Computed properties of Fr2Pt2S5O (Amm2)

Fr2Pt2S5O was derived from FrPtO3 (P63/mmc; itself a constructed crystal) by replacing 83.3% of the O by S in an ordered pattern.

Structure relaxed by PBEsol in our DFT code. Also run on that structure: the hybrid HSE06 (VASP). Relaxed separately: r2SCAN (our DFT code).

Computing times, on virtual CPUs of a shared Intel Xeon server
Method | k-points | One run
PBEsol (our DFT code) | 6×6×6 | 4 min on 2 CPUs
r2SCAN (our DFT code) | 6×6×6 | 2.5 min on 2 CPUs
HSE06 (VASP) | 6×6×6 | not given
One run is the wall time to compute the 10-atom cell from scratch, at fixed geometry with those k-points, plus any analysis of its bands, orbitals and charges, which differs between methods. HSE06 (VASP) takes its exact exchange from every second k-point along each axis.

The cell's proportions changed by 33% as it relaxed. The formation energy's elemental references include the S8 molecule. HSE06 tends to make a metal's bands too wide and its moments too large, so a GGA is often nearer to measurement. The density of states is a broadened average over interpolated bands, and can be 20% or more from the value at the Fermi level itself.

data_Fr2Pt2S5O
_symmetry_space_group_name_H-M 'Amm2'
_symmetry_Int_Tables_number 38
_cell_length_a 6.218
_cell_length_b 6.009
_cell_length_c 13.819
_cell_angle_alpha 90
_cell_angle_beta 90
_cell_angle_gamma 90
loop_
_atom_site_label
_atom_site_fract_x
_atom_site_fract_y
_atom_site_fract_z
S1 0 0.2609 0.419
S2 0.5 0.2461 0.072
O1 0.5 0 0.8931
S3 0 0 0.1159
Pt1 0.2576 0 0.9957
Fr1 0 0 0.6851
Fr2 0.5 0 0.3326

At 0 K, PBEsol finds a vibration that is very soft or unstable.

Property | Method and value
Formation energy (eV/atom) | PBEsol gives −0.530, r2SCAN gives −0.596
Volume per atom (Å³) | PBEsol gives 25.82, r2SCAN gives 27.24
Density of states within 0.4 eV of E_F (states/eV per atom) | PBEsol gives 0.50, HSE06 gives 0.32, r2SCAN gives 0.64

It has no band gap in PBEsol, and the states at the Fermi level are mainly S p. It has none in HSE06 either. The hybrid HSE06 in our DFT code has no result, as it relaxes the crystal to another structure. The machine-learned potential PET-MAD-S 1.6 has no result, as it relaxes the crystal to another structure.